Relaxed structures from a DFT study of CH2CO adsorbed on Pt(111)

They can include metastable forms and reference structures, such as a clean host or a free molecule. Learned potentials proposed many of the starting structures, and made any amorphous part.

A slab (C2H2OPt76), relaxed in rev-vdW-DF2 with the first 38 atoms held:
81
Lattice="12.1874 0 0 -6.0937 10.5546 0 0 0 22.5" pbc="T T F"
Pt 0 0 6
Pt 4.811 0.555 6
Pt 9.622 1.111 6
Pt 2.245 1.667 6
Pt 7.056 2.222 6
Pt -0.321 2.777 6
Pt 4.49 3.333 6
Pt 9.301 3.889 6
Pt 1.924 4.444 6
Pt 6.735 5 6
Pt -0.641 5.555 6
Pt 4.169 6.111 6
Pt -3.207 6.666 6
Pt 1.604 7.222 6
Pt 6.414 7.777 6
Pt -0.962 8.333 6
Pt 3.849 8.888 6
Pt -3.528 9.444 6
Pt 1.283 9.999 6
Pt 3.207 0.37 8.283
Pt 8.018 0.926 8.283
Pt 0.641 1.481 8.283
Pt 5.452 2.037 8.283
Pt 10.263 2.592 8.283
Pt 2.886 3.148 8.283
Pt 7.697 3.703 8.283
Pt 0.321 4.259 8.283
Pt 5.132 4.814 8.283
Pt -2.245 5.37 8.283
Pt 2.566 5.925 8.283
Pt 7.377 6.481 8.283
Pt 0 7.036 8.283
Pt 4.811 7.592 8.283
Pt -2.566 8.147 8.283
Pt 2.245 8.703 8.283
Pt -5.132 9.258 8.283
Pt -0.321 9.814 8.283
Pt 4.49 10.369 8.283
Pt 1.592 0.18 10.537
Pt 6.419 0.731 10.527
Pt 11.225 1.295 10.543
Pt 3.846 1.846 10.536
Pt 8.665 2.399 10.536
Pt 1.283 2.97 10.537
Pt 6.095 3.512 10.539
Pt -1.273 4.081 10.539
Pt 3.528 4.629 10.535
Pt 8.342 5.182 10.538
Pt 5.775 6.295 10.534
Pt -1.6 6.851 10.541
Pt -4.177 7.962 10.537
Pt -1.923 9.622 10.537
Pt 0.982 5.771 10.583
Pt 3.21 7.415 10.575
Pt 0.654 8.502 10.569
Pt 5.424 9.066 10.579
Pt 2.9 10.166 10.572
Pt -0.002 0.003 12.839
Pt 4.803 0.567 12.828
Pt 9.623 1.13 12.837
Pt 2.246 1.668 12.829
Pt 7.062 2.233 12.829
Pt -0.318 2.781 12.833
Pt 4.493 3.328 12.831
Pt 9.305 3.901 12.829
Pt 1.926 4.439 12.832
Pt 6.746 5.002 12.829
Pt -0.639 5.56 12.836
Pt 4.196 6.084 12.81
Pt -3.197 6.673 12.83
Pt 6.428 7.777 12.834
Pt -0.969 8.346 12.833
Pt -3.533 9.453 12.829
Pt 1.258 10.039 12.813
Pt 1.613 7.225 12.996
Pt 3.848 8.894 13.023
C 3.349 8.533 14.949
C 2.139 7.638 14.954
H 2.38 6.696 15.47
H 1.306 8.157 15.453
O 3.961 8.99 15.867

A slab (C2H2OPt76), relaxed in rev-vdW-DF2 with the first 38 atoms held:
81
Lattice="12.1874 0 0 -6.0937 10.5546 0 0 0 22.5" pbc="T T F"
Pt 0 0 6
Pt 4.811 0.555 6
Pt 9.622 1.111 6
Pt 2.245 1.667 6
Pt 7.056 2.222 6
Pt -0.321 2.777 6
Pt 4.49 3.333 6
Pt 9.301 3.889 6
Pt 1.924 4.444 6
Pt 6.735 5 6
Pt -0.641 5.555 6
Pt 4.169 6.111 6
Pt -3.207 6.666 6
Pt 1.604 7.222 6
Pt 6.414 7.777 6
Pt -0.962 8.333 6
Pt 3.849 8.888 6
Pt -3.528 9.444 6
Pt 1.283 9.999 6
Pt 3.207 0.37 8.283
Pt 8.018 0.926 8.283
Pt 0.641 1.481 8.283
Pt 5.452 2.037 8.283
Pt 10.263 2.592 8.283
Pt 2.886 3.148 8.283
Pt 7.697 3.703 8.283
Pt 0.321 4.259 8.283
Pt 5.132 4.814 8.283
Pt -2.245 5.37 8.283
Pt 2.566 5.925 8.283
Pt 7.377 6.481 8.283
Pt 0 7.036 8.283
Pt 4.811 7.592 8.283
Pt -2.566 8.147 8.283
Pt 2.245 8.703 8.283
Pt -5.132 9.258 8.283
Pt -0.321 9.814 8.283
Pt 4.49 10.369 8.283
Pt 1.582 0.174 10.535
Pt 11.222 1.294 10.534
Pt 3.843 1.845 10.528
Pt 8.653 2.409 10.533
Pt 1.275 2.966 10.529
Pt 6.084 3.516 10.529
Pt -1.28 4.081 10.538
Pt 3.518 4.626 10.532
Pt 8.336 5.187 10.536
Pt 5.773 6.299 10.527
Pt -1.604 6.853 10.537
Pt -4.187 7.965 10.536
Pt -1.931 9.625 10.537
Pt 6.427 0.712 10.576
Pt 0.974 5.771 10.586
Pt 3.205 7.416 10.569
Pt 0.658 8.505 10.597
Pt 5.408 9.066 10.594
Pt 2.89 10.172 10.564
Pt 4.745 0.582 12.838
Pt 9.627 1.163 12.803
Pt 2.223 1.655 12.824
Pt 7.039 2.315 12.837
Pt -0.331 2.777 12.831
Pt 4.477 3.327 12.834
Pt 9.295 3.921 12.832
Pt 1.912 4.379 12.835
Pt 6.737 5.022 12.833
Pt -0.666 5.55 12.84
Pt 4.209 6.069 12.787
Pt -3.215 6.681 12.83
Pt 6.419 7.779 12.848
Pt -0.992 8.343 12.816
Pt -3.556 9.452 12.835
Pt 6.072 10.553 12.847
Pt 1.2 10.176 12.855
Pt 1.601 7.093 12.97
Pt 3.848 8.88 12.988
C 2.513 8.633 14.501
O 1.779 9.622 14.83
C 2.238 7.302 15.005
H 3.084 6.639 15.201
H 1.401 7.226 15.708
